Relaxed structures from a DFT study of the Σ51 (551)[1-10] symmetric tilt grain boundary in CsCl-type NiAl

They can include metastable forms and reference structures, such as a clean host or a free molecule. Learned potentials proposed many of the starting structures, and made any amorphous part.

One form of the boundary (118 Al and 118 Ni atoms), relaxed in r2SCAN:
236
Lattice="8.0999 0 0 2.025 14.4613 0 0 0 24.2069" pbc="T T T"
Ni 4.945 12.99 0.111
Ni 9.015 12.992 0.104
Al 2.92 11.613 0.307
Al 6.982 11.6 0.27
Ni 9.003 10.223 0.481
Ni 4.948 10.222 0.574
Al 2.93 8.838 0.689
Al 6.98 8.83 0.677
Ni 4.956 7.43 0.869
Ni 9.009 7.443 0.855
Al 2.925 5.975 1.058
Al 6.994 5.977 1.051
Ni 4.963 4.576 1.222
Ni 0.895 4.505 1.28
Al 2.919 3.107 1.426
Al 6.981 3.068 1.425
Ni 0.887 1.634 1.7
Ni 4.933 1.61 1.684
Al 2.899 0.219 1.83
Al 6.95 0.232 1.81
Ni 6.933 13.232 2.025
Ni 2.936 13.271 2.088
Al 4.939 11.888 2.441
Al 8.996 11.968 2.457
Ni 2.894 10.568 2.635
Ni 7.002 10.562 2.552
Al 9.009 9.166 2.746
Al 4.965 9.179 2.807
Ni 2.945 7.807 2.867
Ni 6.986 7.8 2.859
Al 0.927 6.326 2.952
Al 4.975 6.316 2.962
Ni 2.919 4.782 3.157
Ni 7.029 4.788 3.157
Al 4.983 3.357 3.32
Al 0.906 3.24 3.535
Ni 2.933 1.88 3.55
Ni 6.878 1.856 3.616
Al 4.93 0.374 3.797
Al 0.619 0.369 3.917
Ni 4.733 13.658 4.03
Al 7.043 12.201 4.503
Al 2.836 12.202 4.621
Ni 9.022 10.752 4.748
Al 6.986 9.41 4.847
Al 7.054 6.545 4.913
Al 2.999 6.551 4.906
Ni 5.022 7.923 4.907
Ni 9.063 7.971 4.886
Al 3.024 9.411 4.876
Ni 0.98 5.181 4.969
Ni 5.032 5.172 4.964
Ni 4.985 10.998 5.023
Al 3.241 3.593 5.211
Al 6.912 3.603 5.239
Ni 8.79 13.857 5.444
Al 2.335 1.194 5.762
Ni 8.034 1.559 5.91
Ni 6.059 13.941 5.926
Al 5.502 1.405 6.14
Ni 3.196 13.689 6.52
Al 1.051 3.61 6.656
Ni 5.097 3.648 6.785
Ni 3.015 5.192 6.857
Ni 7.175 5.213 6.895
Al 5.095 6.5 6.924
Al 1.049 6.577 6.919
Ni 3.087 7.966 6.935
Ni 7.118 7.956 6.932
Ni 7.152 10.911 6.884
Al 5.127 9.401 6.988
Al 9.139 9.407 6.956
Ni 3.108 10.809 7.038
Al 9.252 12.207 7.206
Al 5.124 12.195 7.362
Al 7.363 0.403 7.914
Ni 7.348 13.61 7.854
Al 3.201 0.397 8.063
Ni 1.213 1.815 8.158
Al 3.224 3.305 8.349
Al 7.113 3.268 8.325
Ni 5.198 1.81 8.431
Ni 1.099 4.819 8.693
Ni 5.175 4.908 8.762
Al 3.123 6.331 8.884
Al 7.183 6.343 8.907
Ni 1.108 7.802 8.983
Ni 5.158 7.786 8.971
Al 3.133 9.171 9.07
Al 7.184 9.175 9.051
Ni 9.248 10.567 9.199
Ni 5.146 10.538 9.292
Al 3.143 11.975 9.334
Al 7.207 11.866 9.45
Ni 5.218 13.219 9.797
Ni 9.199 13.268 9.758
Al 1.141 0.23 9.977
Al 5.191 0.196 10.071
Ni 7.219 1.636 10.164
Ni 3.148 1.656 10.16
Al 1.123 3.071 10.355
Al 5.181 3.134 10.439
Ni 3.125 4.538 10.56
Ni 7.223 4.517 10.578
Al 1.115 5.986 10.794
Al 5.17 5.985 10.835
Ni 3.132 7.444 10.99
Ni 7.203 7.45 11.004
Al 5.167 8.818 11.147
Al 9.219 8.847 11.16
Ni 3.145 10.227 11.325
Ni 7.196 10.215 11.312
Al 9.224 11.614 11.537
Al 5.167 11.604 11.568
Ni 3.135 12.992 11.665
Ni 7.197 12.992 11.775
Al 3.142 0.003 11.963
Al 9.239 14.457 11.976
Ni 1.11 1.469 12.207
Ni 5.179 1.472 12.215
Al 7.205 2.849 12.41
Al 3.143 2.861 12.373
Ni 1.122 4.238 12.584
Ni 5.177 4.239 12.677
Al 3.145 5.631 12.781
Al 7.195 5.623 12.793
Ni 1.116 7.019 12.958
Ni 5.169 7.032 12.972
Al 3.13 8.484 13.155
Al 7.2 8.486 13.161
Ni 5.162 9.885 13.325
Ni 9.23 9.957 13.383
Al 3.144 11.393 13.529
Al 7.206 11.354 13.529
Ni 9.238 12.828 13.804
Ni 5.192 12.851 13.787
Al 3.175 14.23 13.913
Al 7.226 14.242 13.933
Ni 3.192 1.229 14.129
Ni 7.189 1.19 14.191
Al 5.185 2.574 14.544
Al 1.129 2.493 14.561
Ni 3.123 3.9 14.655
Ni 7.231 3.893 14.739
Al 1.116 5.295 14.849
Al 5.16 5.282 14.911
Ni 3.139 6.661 14.963
Ni 7.18 6.654 14.971
Al 5.15 8.146 15.065
Al 9.198 8.135 15.055
Ni 3.096 9.674 15.26
Ni 7.206 9.68 15.26
Al 5.142 11.104 15.423
Al 9.219 11.222 15.638
Ni 3.247 12.605 15.719
Ni 7.192 12.581 15.654
Al 5.195 14.088 15.9
Al 9.506 14.093 16.021
Ni 5.392 0.803 16.133
Al 3.081 2.26 16.606
Al 7.289 2.26 16.725
Ni 1.103 3.71 16.851
Al 3.139 5.051 16.95
Al 7.101 5.051 16.979
Ni 1.062 6.49 16.99
Ni 5.103 6.538 17.011
Al 3.07 7.916 17.016
Al 7.126 7.91 17.009
Ni 5.14 3.463 17.126
Ni 5.093 9.289 17.068
Ni 9.145 9.28 17.073
Al 3.213 10.858 17.342
Al 6.884 10.868 17.315
Ni 1.335 0.604 17.548
Al 7.79 13.267 17.865
Ni 4.066 0.52 18.029
Ni 2.091 12.902 18.014
Al 4.623 13.056 18.243
Ni 6.929 0.773 18.623
Al 9.074 10.852 18.759
Ni 5.028 10.813 18.889
Ni 2.972 3.55 18.987
Ni 3.007 6.505 19.035
Ni 7.038 6.495 19.039
Al 9.076 7.884 19.022
Al 5.03 7.961 19.027
Ni 2.95 9.248 18.998
Ni 7.11 9.269 18.96
Ni 7.017 3.652 19.141
Al 0.986 5.054 19.059
Al 4.998 5.061 19.092
Al 0.873 2.254 19.309
Al 5 2.266 19.465
Ni 2.777 0.851 19.958
Al 2.762 14.059 20.017
Al 6.924 14.065 20.166
Ni 8.912 12.646 20.261
Al 3.012 11.193 20.429
Al 6.901 11.156 20.453
Ni 4.927 12.651 20.534
Ni 9.025 9.642 20.796
Ni 4.95 9.553 20.866
Al 2.942 8.119 21.011
Al 7.002 8.131 20.987
Ni 4.967 6.675 21.074
Ni 9.017 6.66 21.086
Al 2.941 5.286 21.154
Al 6.992 5.291 21.173
Ni 0.877 3.894 21.302
Al 6.982 2.486 21.437
Ni 4.978 3.923 21.395
Al 2.918 2.595 21.554
Ni 0.926 1.193 21.861
Ni 4.907 1.243 21.901
Al 8.984 14.231 22.081
Al 4.934 14.266 22.175
Ni 2.906 12.826 22.267
Ni 6.977 12.805 22.264
Al 4.944 11.328 22.542
Al 9.002 11.39 22.458
Ni 2.901 9.945 22.681
Ni 7 9.923 22.663
Al 4.955 8.476 22.938
Al 9.01 8.475 22.897
Ni 2.922 7.011 23.107
Ni 6.993 7.017 23.093
Al 0.906 5.615 23.263
Al 4.958 5.643 23.25
Ni 2.929 4.247 23.415
Ni 6.98 4.235 23.428
Al 0.901 2.847 23.64
Al 4.958 2.857 23.671
Ni 6.99 1.47 23.769
Ni 2.928 1.469 23.879
Al 0.886 0.004 24.079
Al 6.983 14.459 24.066

One form of the boundary (62 Al and 62 Ni atoms), relaxed in r2SCAN:
124
Lattice="4.05 0 0 2.025 14.4613 0 0 0 25.4684" pbc="T T T"
Ni 5.062 12.981 0.067
Al 3.037 11.533 0.25
Ni 5.062 10.047 0.553
Al 3.037 8.663 0.711
Ni 5.062 7.35 0.918
Al 3.037 6 1.078
Ni 1.012 4.635 1.237
Al 3.037 3.154 1.457
Ni 1.012 1.676 1.666
Al 3.037 0.2 1.839
Ni 3.037 13.202 2.042
Al 5.062 11.797 2.233
Ni 3.037 10.35 2.384
Al 5.062 9.132 2.96
Ni 3.037 7.789 3.084
Ni 3.037 4.985 3.228
Al 1.012 6.354 3.152
Al 1.012 3.47 3.321
Ni 3.037 1.838 3.592
Al 1.012 0.391 3.853
Ni 5.062 13.411 4.04
Al 3.037 11.913 4.098
Al 3.037 3.691 5.229
Ni 1.012 5.1 5.231
Al 3.037 6.55 5.209
Ni 5.062 7.969 5.182
Al 3.037 9.463 5.21
Ni 1.012 2.32 5.323
Al 3.037 0.606 5.72
Ni 5.062 11.358 5.73
Al 3.037 12.992 6.325
Ni 1.012 0.772 7.035
Ni 3.037 2.393 7.194
Al 1.012 3.702 7.236
Ni 3.037 5.122 7.241
Al 1.012 6.547 7.275
Ni 3.037 7.972 7.287
Al 5.062 9.394 7.4
Ni 3.037 10.797 7.529
Al 5.062 12.118 8.134
Al 3.037 0.479 8.607
Ni 3.037 13.452 8.634
Ni 1.012 2.082 9.025
Al 3.037 3.546 9.206
Ni 1.012 4.986 9.268
Al 3.037 6.368 9.336
Ni 5.062 7.751 9.477
Al 3.037 9.128 9.545
Ni 5.062 10.423 9.943
Al 3.037 11.781 10.2
Ni 5.062 13.239 10.397
Al 1.012 0.275 10.66
Ni 3.037 1.72 10.832
Al 1.012 3.246 11.101
Ni 3.037 4.716 11.285
Al 1.012 6.079 11.413
Ni 3.037 7.466 11.531
Al 5.062 8.791 11.747
Ni 3.037 10.146 11.974
Al 5.062 11.575 12.203
Ni 3.037 12.994 12.393
Al 3.037 0.008 12.603
Ni 1.012 1.48 12.801
Al 3.037 2.929 12.984
Ni 1.012 4.414 13.287
Al 3.037 5.798 13.446
Ni 1.012 7.111 13.652
Al 3.037 8.461 13.812
Ni 5.062 9.827 13.971
Al 3.037 11.307 14.191
Ni 5.062 12.785 14.4
Al 3.037 14.261 14.574
Ni 3.037 1.26 14.776
Al 1.012 2.664 14.967
Ni 3.037 4.111 15.118
Al 1.012 5.329 15.694
Ni 3.037 6.672 15.818
Al 5.062 8.108 15.886
Ni 3.037 9.476 15.963
Al 5.062 10.992 16.055
Ni 3.037 12.623 16.326
Al 5.062 14.07 16.587
Ni 1.012 1.05 16.774
Al 3.037 2.548 16.832
Al 3.037 4.998 17.944
Ni 1.012 6.492 17.917
Al 3.037 7.911 17.943
Ni 5.062 9.362 17.965
Al 3.037 10.77 17.963
Ni 5.062 12.142 18.057
Ni 1.012 3.103 18.464
Al 3.037 13.856 18.454
Al 3.037 1.469 19.06
Ni 5.062 13.69 19.769
Ni 3.037 12.068 19.928
Ni 3.037 6.489 20.021
Al 5.062 7.914 20.009
Ni 3.037 9.339 19.975
Al 5.062 10.759 19.97
Al 1.012 5.067 20.135
Ni 3.037 3.664 20.263
Al 1.012 2.344 20.868
Al 3.037 13.982 21.341
Ni 3.037 1.009 21.369
Ni 5.062 12.38 21.759
Al 3.037 10.916 21.94
Ni 5.062 9.476 22.002
Al 3.037 8.094 22.071
Ni 1.012 6.71 22.212
Al 3.037 5.333 22.279
Ni 1.012 4.038 22.677
Al 3.037 2.68 22.935
Ni 1.012 1.222 23.131
Al 5.062 14.186 23.394
Ni 3.037 12.741 23.566
Al 5.062 11.215 23.835
Ni 3.037 9.745 24.02
Al 5.062 8.383 24.148
Ni 3.037 6.995 24.266
Al 1.012 5.67 24.481
Ni 3.037 4.315 24.708
Al 1.012 2.886 24.937
Ni 3.037 1.467 25.127
Al 3.037 14.454 25.337

One form of the boundary (64 Al and 64 Ni atoms), relaxed in r2SCAN:
128
Lattice="4.05 0 0 2.025 14.4613 0 0 0 26.165" pbc="T T T"
Al 1.949 7.522 0.183
Ni 3.974 6.035 0.44
Al 1.953 4.571 0.681
Ni 3.994 3.138 0.981
Al 1.963 1.795 1.269
Ni 3.984 0.422 1.492
Al 3.985 13.509 1.633
Al 3.982 10.704 1.838
Ni 1.956 12.134 1.762
Ni 1.947 9.289 1.935
Al 3.971 7.82 2.084
Ni 1.933 6.332 2.343
Al 3.956 4.86 2.596
Ni 1.936 3.46 3.066
Al 3.992 2.103 3.434
Ni 1.974 0.697 3.577
Al 1.986 10.902 3.849
Ni 4.015 12.332 3.793
Al 1.99 13.763 3.781
Ni 3.998 9.46 3.892
Al 1.957 8.063 4.017
Ni 3.904 6.633 4.129
Al 1.803 5.405 4.62
Ni 3.765 4.122 4.872
Al 2.087 2.304 5.55
Al 4.07 8.134 5.848
Al 4.066 10.964 5.847
Al 4.082 13.826 5.815
Ni 2.045 9.563 5.886
Ni 2.048 12.369 5.876
Ni 4.111 0.781 6.047
Ni 4.331 5.94 6.809
Ni 4.308 3.207 6.941
Al 2.281 4.635 7.025
Al 2.064 7.707 7.473
Ni 4.084 9.404 7.785
Ni 2.08 0.578 7.932
Al 2.062 10.805 7.891
Ni 4.091 12.234 7.921
Al 2.071 13.596 8.049
Al 4.113 1.705 8.638
Ni 2.121 3.106 8.815
Al 4.167 4.575 8.95
Ni 2.114 5.986 9.12
Al 4.118 7.468 9.327
Ni 2.081 8.989 9.594
Al 4.109 10.491 9.866
Ni 2.089 11.937 10.026
Al 4.113 13.293 10.121
Ni 0.065 0.11 10.494
Al 2.09 1.483 10.578
Ni 4.113 2.868 10.773
Al 2.1 4.31 10.934
Ni 4.121 5.757 11.104
Al 2.096 7.223 11.315
Ni 4.118 8.695 11.55
Al 2.092 10.159 11.796
Ni 4.118 11.61 12.026
Al 2.092 12.949 12.29
Ni 4.117 14.323 12.45
Al 4.117 1.233 12.665
Ni 2.094 2.61 12.781
Al 4.122 4.031 12.917
Ni 2.101 5.454 13.07
Al 4.126 6.94 13.266
Ni 2.101 8.426 13.522
Al 4.122 9.89 13.764
Ni 2.08 11.323 14.063
Al 4.112 12.666 14.351
Ni 2.091 14.039 14.575
Al 2.09 0.953 14.716
Ni 4.119 2.327 14.845
Al 2.093 3.757 14.92
Ni 4.127 5.172 15.018
Al 2.104 6.642 15.167
Ni 4.142 8.13 15.425
Al 2.119 9.601 15.678
Ni 4.139 11.002 16.148
Al 2.083 12.359 16.516
Ni 4.101 13.764 16.66
Al 4.085 0.698 16.864
Ni 2.06 2.129 16.876
Al 4.089 3.56 16.932
Ni 2.077 5.001 16.974
Al 4.118 6.398 17.099
Ni 2.171 7.828 17.212
Al 4.272 9.056 17.703
Ni 2.31 10.339 17.954
Al 3.988 12.158 18.632
Al 1.993 0.635 18.898
Al 2.009 3.498 18.93
Al 2.005 6.327 18.931
Ni 4.027 2.093 18.959
Ni 4.03 4.898 18.968
Ni 1.964 13.68 19.13
Ni 1.744 8.522 19.892
Ni 1.767 11.255 20.024
Al 3.794 9.826 20.108
Al 4.011 6.754 20.556
Ni 1.991 5.058 20.868
Ni 1.984 2.227 21.004
Al 4.013 3.656 20.974
Ni 3.995 13.883 21.015
Al 4.004 0.865 21.132
Al 1.962 12.757 21.72
Ni 3.954 11.355 21.897
Al 1.908 9.887 22.032
Ni 3.961 8.475 22.203
Al 1.957 6.994 22.409
Ni 3.994 5.472 22.677
Al 1.966 3.97 22.949
Ni 3.986 2.524 23.108
Al 1.962 1.168 23.203
Ni 6.009 14.351 23.577
Al 3.984 12.978 23.66
Ni 1.962 11.593 23.855
Al 3.975 10.151 24.017
Ni 1.954 8.704 24.186
Al 3.979 7.239 24.398
Ni 1.957 5.766 24.633
Al 3.983 4.303 24.879
Ni 1.957 2.852 25.108
Al 3.983 1.512 25.373
Ni 1.957 0.138 25.533
Al 1.958 13.228 25.747
Ni 3.981 11.851 25.863
Al 1.953 10.431 26
Ni 3.974 9.007 26.153

One form of the boundary (58 Al and 58 Ni atoms), relaxed in r2SCAN:
116
Lattice="4.05 0 0 2.025 14.4613 0 0 0 23.8869" pbc="T T T"
Ni 5.062 10.258 0.163
Al 3.037 8.869 0.319
Ni 5.062 7.46 0.525
Al 3.037 5.942 0.742
Ni 1.012 4.461 0.942
Al 3.037 3.038 1.087
Ni 1.012 1.61 1.247
Al 3.037 0.238 1.372
Ni 3.037 13.269 1.464
Al 5.062 12.068 2.175
Ni 3.037 10.703 2.273
Al 5.062 9.25 2.385
Ni 3.037 7.857 2.461
Al 1.012 6.301 2.573
Ni 3.037 4.646 2.864
Al 1.012 3.189 3.122
Al 1.012 0.241 3.27
Ni 3.037 1.734 3.281
Al 3.037 6.549 4.447
Ni 5.062 7.96 4.439
Al 3.037 9.429 4.428
Ni 5.062 10.875 4.41
Al 3.037 12.319 4.534
Ni 1.012 5.153 4.558
Ni 5.062 14.093 4.943
Al 3.037 3.388 4.96
Al 1.012 1.295 5.524
Ni 1.012 3.564 6.225
Ni 3.037 5.22 6.381
Al 1.012 6.554 6.448
Ni 3.037 7.964 6.462
Al 5.062 9.375 6.504
Ni 3.037 10.775 6.569
Al 5.062 12.199 6.674
Ni 3.037 13.612 6.871
Al 3.037 0.498 7.335
Ni 1.012 1.812 7.835
Al 3.037 3.315 7.806
Ni 1.012 4.901 8.198
Al 3.037 6.359 8.402
Ni 5.062 7.788 8.52
Al 3.037 9.155 8.602
Ni 5.062 10.532 8.726
Al 3.037 11.909 8.825
Ni 5.062 13.23 9.097
Al 1.012 0.154 9.404
Ni 3.037 1.639 9.602
Al 1.012 3.125 9.855
Ni 3.037 4.546 10.017
Al 1.012 5.98 10.313
Ni 3.037 7.451 10.523
Al 5.062 8.84 10.694
Ni 3.037 10.237 10.821
Al 5.062 11.621 10.976
Ni 3.037 12.976 11.155
Al 5.062 14.416 11.318
Ni 1.012 1.455 11.612
Al 3.037 2.877 11.8
Ni 1.012 4.203 12.107
Al 3.037 5.592 12.262
Ni 1.012 7.001 12.469
Al 3.037 8.52 12.686
Ni 5.062 10 12.886
Al 3.037 11.424 13.031
Ni 5.062 12.851 13.191
Al 3.037 14.224 13.316
Ni 3.037 1.192 13.407
Al 1.012 2.393 14.118
Ni 3.037 3.758 14.216
Al 1.012 5.212 14.328
Ni 3.037 6.604 14.405
Al 5.062 8.16 14.516
Ni 3.037 9.816 14.807
Al 5.062 11.272 15.066
Ni 3.037 12.727 15.224
Al 5.062 14.22 15.214
Ni 1.012 3.587 16.353
Al 3.037 5.032 16.371
Ni 1.012 6.502 16.383
Al 3.037 7.912 16.39
Al 3.037 2.142 16.477
Ni 5.062 9.309 16.502
Ni 1.012 0.369 16.886
Al 3.037 11.074 16.903
Al 5.062 13.166 17.467
Ni 5.062 10.897 18.169
Ni 3.037 9.241 18.325
Al 1.012 5.087 18.448
Ni 3.037 6.497 18.406
Al 5.062 7.907 18.391
Ni 3.037 3.687 18.512
Al 1.012 2.262 18.617
Ni 3.037 0.849 18.814
Al 3.037 13.963 19.279
Al 3.037 11.146 19.75
Ni 5.062 12.649 19.778
Ni 5.062 9.561 20.141
Al 3.037 8.103 20.345
Al 3.037 5.306 20.546
Ni 1.012 6.673 20.464
Ni 1.012 3.93 20.67
Al 3.037 2.553 20.769
Ni 1.012 1.231 21.041
Al 5.062 14.307 21.347
Ni 3.037 12.822 21.545
Al 5.062 11.336 21.799
Ni 3.037 9.916 21.96
Al 5.062 8.481 22.256
Ni 3.037 7.011 22.466
Al 1.012 5.621 22.637
Ni 3.037 4.224 22.764
Al 1.012 2.84 22.919
Ni 3.037 1.485 23.098
Al 1.012 0.045 23.262
Ni 5.062 13.006 23.555
Al 3.037 11.584 23.744

One form of the boundary (60 Al and 60 Ni atoms), relaxed in r2SCAN:
120
Lattice="4.05 0 0 2.025 14.4613 0 0 0 24.5085" pbc="T T T"
Ni 4.459 10.173 0.049
Al 2.456 8.746 0.266
Ni 4.479 7.301 0.5
Al 2.46 5.867 0.748
Ni 4.452 4.427 0.982
Al 2.439 3.032 1.157
Ni 0.419 1.645 1.333
Al 2.437 0.232 1.489
Ni 2.448 13.283 1.66
Al 4.473 11.845 1.839
Ni 2.491 10.403 2.099
Al 4.525 8.997 2.257
Ni 2.501 7.646 2.482
Al 4.555 6.195 2.683
Ni 2.488 4.702 2.977
Al 4.462 3.293 3.234
Ni 2.417 1.906 3.416
Al 0.345 0.51 3.514
Ni 4.392 13.558 3.632
Al 2.359 12.118 3.789
Ni 4.55 10.641 3.986
Al 2.643 9.34 4.415
Ni 4.714 7.956 4.541
Al 2.696 6.534 4.589
Ni 4.706 5.114 4.804
Al 2.299 3.498 5.382
Ni 4.232 2.096 5.537
Al 2.135 0.709 5.59
Al 4.112 12.316 5.623
Ni 2.102 13.778 5.616
Ni 3.141 5.376 6.592
Al 1.141 6.667 6.648
Ni 3.219 8.076 6.678
Al 5.348 9.478 6.745
Ni 3.514 10.753 7.311
Al 1.721 12.245 7.513
Ni 3.781 13.652 7.593
Al 3.793 0.639 7.682
Ni 1.717 2.044 7.751
Al 3.681 3.442 7.925
Ni 1.496 4.917 8.374
Al 3.515 6.356 8.666
Ni 1.519 7.76 8.776
Al 3.556 9.103 8.99
Ni 1.551 10.489 9.147
Al 3.637 11.971 9.415
Ni 5.661 13.445 9.587
Al 1.629 0.383 9.712
Ni 3.631 1.792 9.855
Al 1.612 3.165 10.045
Ni 3.638 4.551 10.281
Al 1.575 6.018 10.563
Ni 3.616 7.463 10.807
Al 1.586 8.874 11.007
Ni 3.623 10.287 11.186
Al 5.652 11.695 11.373
Ni 3.627 13.122 11.561
Al 3.631 0.079 11.741
Ni 1.603 1.487 11.903
Al 3.632 2.893 12.108
Ni 1.616 4.288 12.303
Al 3.619 5.715 12.52
Ni 1.596 7.16 12.754
Al 3.615 8.594 13.002
Ni 1.623 10.034 13.236
Al 3.636 11.43 13.411
Ni 5.656 12.816 13.588
Al 3.638 14.229 13.743
Ni 3.627 1.178 13.914
Al 1.602 2.616 14.094
Ni 3.583 4.058 14.353
Al 1.55 5.464 14.511
Ni 3.574 6.816 14.736
Al 1.52 8.266 14.937
Ni 3.587 9.759 15.231
Al 1.613 11.169 15.488
Ni 3.658 12.555 15.67
Al 5.73 13.951 15.769
Ni 1.683 0.903 15.886
Al 3.716 2.343 16.043
Ni 1.525 3.82 16.24
Al 3.432 5.122 16.67
Ni 1.361 6.505 16.796
Al 3.379 7.928 16.843
Ni 1.369 9.347 17.058
Al 3.776 10.963 17.637
Ni 1.843 12.366 17.791
Al 3.94 13.752 17.845
Ni 3.973 0.684 17.87
Al 1.963 2.145 17.877
Ni 2.934 9.085 18.847
Ni 2.856 6.385 18.932
Al 4.934 7.795 18.902
Al 0.726 4.984 19
Ni 2.561 3.708 19.565
Ni 2.294 0.81 19.847
Al 4.354 2.216 19.768
Al 2.282 13.823 19.936
Ni 4.358 12.417 20.005
Al 2.394 11.019 20.179
Ni 4.579 9.544 20.628
Al 2.56 8.105 20.921
Ni 4.556 6.702 21.03
Al 2.519 5.359 21.244
Ni 4.524 3.972 21.401
Al 2.438 2.491 21.669
Ni 0.414 1.016 21.841
Al 4.446 14.078 21.966
Ni 2.444 12.669 22.109
Al 4.463 11.296 22.3
Ni 2.437 9.91 22.535
Al 4.5 8.443 22.817
Ni 2.458 6.998 23.061
Al 4.488 5.587 23.261
Ni 2.451 4.174 23.44
Al 0.423 2.766 23.628
Ni 2.448 1.339 23.816
Al 2.444 14.382 23.995
Ni 4.472 12.974 24.157
Al 2.443 11.569 24.362

The cleaved cell (62 Al and 62 Ni atoms), relaxed in r2SCAN:
124
Lattice="4.05 0 0 2.025 14.4613 0 0 0 38.4684" pbc="T T F"
Al 3.038 3.978 6.906
Ni 1.013 2.55 7.064
Al 3.038 0.702 7.296
Ni 1.013 5.384 7.251
Al 3.038 6.817 7.251
Ni 5.063 8.201 7.63
Al 3.038 9.673 7.626
Ni 5.063 10.974 8.039
Al 3.038 12.64 8.15
Ni 1.013 0.628 8.501
Ni 3.038 2.418 8.85
Al 1.013 3.733 9.014
Ni 3.038 5.139 9.187
Al 1.013 6.541 9.341
Ni 3.038 7.954 9.541
Al 5.063 9.363 9.739
Ni 3.038 10.813 9.921
Al 5.063 12.218 10.085
Al 3.038 0.511 10.313
Ni 3.038 13.57 10.462
Ni 1.013 1.948 10.695
Al 3.038 3.433 10.992
Ni 1.013 4.867 11.166
Al 3.038 6.273 11.353
Ni 5.063 7.683 11.536
Al 3.038 9.103 11.73
Ni 5.063 10.507 11.935
Al 3.038 11.892 12.167
Ni 5.063 13.339 12.307
Al 1.013 0.294 12.545
Ni 3.038 1.669 12.661
Al 1.013 3.131 12.923
Ni 3.038 4.581 13.159
Al 1.013 5.985 13.357
Ni 3.038 7.409 13.526
Al 5.063 8.779 13.749
Ni 3.038 10.187 13.967
Al 5.063 11.619 14.172
Ni 3.038 13.033 14.358
Al 3.038 0.017 14.538
Ni 1.013 1.447 14.722
Al 3.038 2.857 14.87
Ni 1.013 4.328 15.184
Al 3.038 5.729 15.341
Ni 1.013 7.045 15.618
Al 3.038 8.428 15.769
Ni 5.063 9.817 15.946
Al 3.038 11.319 16.16
Ni 5.063 12.811 16.381
Al 3.038 14.266 16.539
Ni 3.038 1.247 16.732
Al 1.013 2.627 16.891
Ni 3.038 4.061 17.001
Al 1.013 5.269 17.652
Ni 3.038 6.632 17.712
Al 5.063 8.068 17.841
Ni 3.038 9.452 17.908
Al 5.063 10.981 18.011
Ni 3.038 12.625 18.292
Al 5.063 14.079 18.563
Ni 1.013 1.065 18.752
Al 3.038 2.568 18.769
Al 3.038 4.981 19.939
Ni 1.013 6.446 19.887
Al 3.038 7.879 19.88
Ni 5.063 9.339 19.907
Al 3.038 10.748 19.91
Ni 5.063 12.128 20.003
Ni 1.013 3.16 20.408
Al 3.038 13.853 20.42
Al 3.038 1.473 20.989
Ni 5.063 13.677 21.72
Ni 3.038 9.327 21.926
Al 5.063 10.747 21.916
Ni 3.038 12.047 21.868
Ni 3.038 6.502 21.994
Al 5.063 7.915 21.955
Al 1.013 5.072 22.101
Ni 3.038 3.657 22.28
Al 1.013 2.31 22.782
Ni 3.038 0.996 23.297
Al 3.038 13.949 23.299
Ni 5.063 12.358 23.714
Al 3.038 10.912 23.893
Al 3.038 8.107 24.049
Ni 5.063 9.479 23.961
Ni 1.013 6.725 24.139
Al 3.038 5.36 24.258
Ni 1.013 4.047 24.543
Al 3.038 2.686 24.841
Ni 1.013 1.218 25.044
Al 5.063 14.167 25.327
Ni 3.038 12.705 25.555
Al 5.063 11.228 25.81
Ni 3.038 9.775 26.004
Al 5.063 8.396 26.114
Ni 3.038 7.012 26.271
Al 1.013 5.656 26.406
Ni 3.038 4.304 26.641
Al 1.013 2.885 26.817
Ni 3.038 1.474 27.026
Al 1.013 0.021 27.24
Ni 5.063 13 27.524
Al 3.038 11.542 27.758
Ni 5.063 10.101 27.985
Al 3.038 8.686 28.16
Ni 5.063 7.3 28.314
Al 3.038 5.918 28.492
Ni 1.013 4.536 28.629
Al 3.038 3.136 28.837
Ni 1.013 1.732 29.016
Al 3.038 0.31 29.21
Ni 3.038 13.337 29.387
Al 5.063 11.807 29.799
Ni 3.038 10.373 29.915
Ni 3.038 7.531 30.251
Al 5.063 8.991 30.261
Ni 3.038 4.763 30.582
Al 1.013 6.178 30.612
Ni 3.038 1.991 30.932
Al 1.013 3.403 30.942
Al 1.013 0.616 31.325
Ni 5.063 13.7 31.281
Al 3.038 12.29 31.562
